Relaxed structures: Fm-3m MnO(100) on P42/mnm TiO2(100)

3 cells of MnO(100) on 4 of TiO2(100), with [01-1] along [001]; the film is strained by −2.6% and −4.0% in the plane and +3.6% along its normal. The learned potential PET-MAD placed the film on the substrate, for up to three pairs of terminations. DFT then relaxed up to 6 Å on each side of the interface, with the rest of the substrate held and the rest of the film rigid, and the same atoms of each slab alone.

The interface (54 Mn, 118 O and 32 Ti atoms), relaxed in r2SCAN+rVV10:
204
Lattice="5.9148 0 0 0 9.175 0 0 0 51.84" pbc="T T F"
O 2.956 1.715 6.79
O 5.913 1.715 6.79
O 2.956 6.302 6.79
O 5.913 6.302 6.79
Ti 1.475 2.211 7.764
Ti 4.433 2.211 7.764
Ti 1.475 6.798 7.764
Ti 4.433 6.798 7.764
O 0.003 3.413 8.546
O 2.96 3.413 8.546
O 0.003 8 8.546
O 2.96 8 8.546
O 1.48 1.005 9.133
O 4.437 1.005 9.133
O 1.48 5.592 9.133
O 4.437 5.592 9.133
Ti 2.948 4.555 10.006
Ti 5.905 4.555 10.006
Ti 2.948 9.142 10.006
Ti 5.905 9.142 10.006
O 1.478 3.74 10.901
O 4.436 3.74 10.901
O 1.478 8.327 10.901
O 4.436 8.327 10.901
O 0.001 1.45 11.415
O 2.958 1.45 11.415
O 0.001 6.037 11.415
O 2.958 6.037 11.415
Ti 1.479 2.294 12.32
Ti 4.436 2.294 12.32
Ti 1.479 6.881 12.32
Ti 4.436 6.881 12.32
O 0 3.192 13.218
O 2.957 3.192 13.218
O 0 7.779 13.218
O 2.957 7.779 13.218
O 1.479 0.898 13.716
O 4.436 0.898 13.716
O 1.479 5.485 13.716
O 4.436 5.485 13.716
Ti 0 0 14.613
Ti 2.957 0 14.613
Ti 0 4.588 14.613
Ti 2.957 4.588 14.613
O 1.479 3.689 15.511
O 4.436 3.689 15.511
O 1.479 8.277 15.511
O 4.436 8.277 15.511
O 0 1.396 16.009
O 2.957 1.396 16.009
O 0 5.983 16.009
O 2.957 5.983 16.009
Ti 1.479 2.294 16.907
Ti 4.436 2.294 16.907
Ti 1.479 6.881 16.907
Ti 4.436 6.881 16.907
O 0 3.192 17.805
O 2.957 3.192 17.805
O 0 7.779 17.805
O 2.957 7.779 17.805
O 1.479 0.898 18.303
O 4.436 0.898 18.303
O 1.479 5.485 18.303
O 4.436 5.485 18.303
Ti 0 0 19.201
Ti 2.957 0 19.201
Ti 0 4.588 19.201
Ti 2.957 4.588 19.201
O 1.478 3.7 20.081
O 4.435 3.7 20.081
O 1.478 8.282 20.129
O 4.435 8.282 20.13
O 2.955 1.394 20.594
O 5.912 1.394 20.594
O 2.955 5.959 20.665
O 5.912 5.959 20.665
Ti 1.476 2.297 21.429
Ti 4.433 2.298 21.43
Ti 1.476 6.873 21.51
Ti 4.433 6.874 21.512
O 2.953 3.32 22.339
O 5.912 3.32 22.339
O 2.953 7.886 22.46
O 5.912 7.886 22.46
O 1.474 1.125 22.942
O 4.431 1.125 22.942
O 1.474 5.674 23.07
O 4.431 5.674 23.07
Ti 2.952 0.026 23.689
Ti 5.909 0.026 23.689
Ti 2.951 4.492 23.695
Ti 5.909 4.492 23.696
O 1.472 3.822 24.706
O 4.43 3.822 24.706
O 1.473 8.774 24.817
O 4.43 8.773 24.817
Mn 1.502 3.207 26.678
Mn 4.459 3.207 26.678
Mn 1.507 0.127 26.824
Mn 4.465 0.128 26.824
O 0.007 1.696 26.881
O 2.965 1.696 26.881
O 0 4.887 27
O 2.957 4.887 27
Mn 1.489 6.287 27.01
Mn 4.447 6.287 27.009
O 0.002 7.677 27.104
O 2.958 7.677 27.104
Mn 2.913 1.707 29.066
Mn 5.87 1.707 29.066
O 1.43 0.193 29.174
O 4.387 0.193 29.174
O 1.425 3.209 29.18
O 4.382 3.209 29.18
Mn 2.915 4.719 29.175
Mn 5.872 4.719 29.175
Mn 2.919 7.825 29.244
Mn 5.877 7.825 29.244
O 1.43 6.258 29.263
O 4.388 6.258 29.262
Mn 1.362 0.186 31.448
Mn 4.319 0.186 31.448
Mn 1.365 3.209 31.439
Mn 4.322 3.209 31.439
O 2.837 1.697 31.487
O 5.794 1.697 31.487
O 2.839 4.735 31.489
O 5.796 4.735 31.489
Mn 1.363 6.269 31.468
Mn 4.321 6.269 31.467
O 2.84 7.82 31.482
O 5.798 7.82 31.482
O 1.301 0.163 33.749
O 4.259 0.163 33.749
Mn 2.78 1.692 33.749
Mn 5.737 1.692 33.749
O 1.301 3.221 33.749
O 4.259 3.221 33.749
Mn 2.78 4.751 33.749
Mn 5.737 4.751 33.749
O 1.301 6.28 33.749
O 4.259 6.28 33.749
Mn 2.78 7.809 33.749
Mn 5.737 7.809 33.749
Mn 1.241 0.163 36.027
Mn 4.198 0.163 36.027
O 2.72 1.692 36.027
O 5.677 1.692 36.027
Mn 1.241 3.221 36.027
Mn 4.198 3.221 36.027
O 2.72 4.751 36.027
O 5.677 4.751 36.027
Mn 1.241 6.28 36.027
Mn 4.198 6.28 36.027
O 2.72 7.809 36.027
O 5.677 7.809 36.027
O 1.181 0.163 38.305
O 4.138 0.163 38.305
Mn 2.659 1.692 38.305
Mn 5.617 1.692 38.305
O 1.181 3.221 38.305
O 4.138 3.221 38.305
Mn 2.659 4.751 38.305
Mn 5.617 4.751 38.305
O 1.181 6.28 38.305
O 4.138 6.28 38.305
Mn 2.659 7.809 38.305
Mn 5.617 7.809 38.305
Mn 1.12 0.163 40.583
Mn 4.078 0.163 40.583
O 2.599 1.692 40.583
O 5.556 1.692 40.583
Mn 1.12 3.221 40.583
Mn 4.078 3.221 40.583
O 2.599 4.751 40.583
O 5.556 4.751 40.583
Mn 1.12 6.28 40.583
Mn 4.078 6.28 40.583
O 2.599 7.809 40.583
O 5.556 7.809 40.583
O 1.06 0.163 42.861
O 4.017 0.163 42.861
Mn 2.539 1.692 42.861
Mn 5.496 1.692 42.861
O 1.06 3.221 42.861
O 4.017 3.221 42.861
Mn 2.539 4.751 42.861
Mn 5.496 4.751 42.861
O 1.06 6.28 42.861
O 4.017 6.28 42.861
Mn 2.539 7.809 42.861
Mn 5.496 7.809 42.861
Mn 1 0.163 45.139
Mn 3.957 0.163 45.139
O 2.478 1.692 45.139
O 5.436 1.692 45.139
Mn 1 3.221 45.139
Mn 3.957 3.221 45.139
O 2.478 4.751 45.139
O 5.436 4.751 45.139
Mn 1 6.28 45.139
Mn 3.957 6.28 45.139
O 2.478 7.809 45.139
O 5.436 7.809 45.139

The strained slab of Fm-3m MnO(100) alone (54 Mn and 54 O atoms), relaxed in r2SCAN+rVV10:
108
Lattice="5.9148 0 0 0 9.175 0 0 0 32" pbc="T T F"
Mn 1.487 0.166 6.906
Mn 4.445 0.166 6.906
O 2.956 1.695 6.901
O 5.913 1.695 6.901
Mn 1.487 3.224 6.906
Mn 4.445 3.224 6.906
O 2.956 4.753 6.901
O 5.913 4.753 6.901
Mn 1.487 6.283 6.906
Mn 4.445 6.283 6.906
O 2.956 7.812 6.901
O 5.913 7.812 6.901
O 1.424 0.166 9.149
O 4.381 0.166 9.149
Mn 2.902 1.695 9.145
Mn 5.859 1.695 9.145
O 1.424 3.224 9.149
O 4.381 3.224 9.149
Mn 2.902 4.754 9.145
Mn 5.859 4.754 9.145
O 1.424 6.283 9.149
O 4.381 6.283 9.149
Mn 2.902 7.812 9.145
Mn 5.859 7.812 9.145
Mn 1.362 0.166 11.439
Mn 4.319 0.166 11.439
O 2.841 1.696 11.439
O 5.798 1.696 11.439
Mn 1.362 3.225 11.439
Mn 4.319 3.225 11.439
O 2.841 4.754 11.439
O 5.798 4.754 11.439
Mn 1.362 6.283 11.439
Mn 4.319 6.283 11.439
O 2.841 7.812 11.439
O 5.798 7.812 11.439
O 1.301 0.167 13.722
O 4.258 0.167 13.722
Mn 2.779 1.696 13.722
Mn 5.737 1.696 13.722
O 1.301 3.225 13.722
O 4.258 3.225 13.722
Mn 2.779 4.754 13.722
Mn 5.737 4.754 13.722
O 1.301 6.283 13.722
O 4.258 6.283 13.722
Mn 2.779 7.812 13.722
Mn 5.737 7.812 13.722
Mn 1.24 0.167 16
Mn 4.198 0.167 16
O 2.719 1.696 16
O 5.676 1.696 16
Mn 1.24 3.225 16
Mn 4.198 3.225 16
O 2.719 4.754 16
O 5.676 4.754 16
Mn 1.24 6.283 16
Mn 4.198 6.283 16
O 2.719 7.812 16
O 5.676 7.812 16
O 1.18 0.167 18.278
O 4.137 0.167 18.278
Mn 2.659 1.696 18.278
Mn 5.616 1.696 18.278
O 1.18 3.225 18.278
O 4.137 3.225 18.278
Mn 2.659 4.754 18.278
Mn 5.616 4.754 18.278
O 1.18 6.283 18.278
O 4.137 6.283 18.278
Mn 2.659 7.812 18.278
Mn 5.616 7.812 18.278
Mn 1.12 0.167 20.556
Mn 4.077 0.167 20.556
O 2.598 1.696 20.556
O 5.556 1.696 20.556
Mn 1.12 3.225 20.556
Mn 4.077 3.225 20.556
O 2.598 4.754 20.556
O 5.556 4.754 20.556
Mn 1.12 6.283 20.556
Mn 4.077 6.283 20.556
O 2.598 7.812 20.556
O 5.556 7.812 20.556
O 1.059 0.167 22.834
O 4.017 0.167 22.834
Mn 2.538 1.696 22.834
Mn 5.495 1.696 22.834
O 1.059 3.225 22.834
O 4.017 3.225 22.834
Mn 2.538 4.754 22.834
Mn 5.495 4.754 22.834
O 1.059 6.283 22.834
O 4.017 6.283 22.834
Mn 2.538 7.812 22.834
Mn 5.495 7.812 22.834
Mn 0.999 0.167 25.112
Mn 3.957 0.167 25.112
O 2.478 1.696 25.112
O 5.435 1.696 25.112
Mn 0.999 3.225 25.112
Mn 3.957 3.225 25.112
O 2.478 4.754 25.112
O 5.435 4.754 25.112
Mn 0.999 6.283 25.112
Mn 3.957 6.283 25.112
O 2.478 7.812 25.112
O 5.435 7.812 25.112
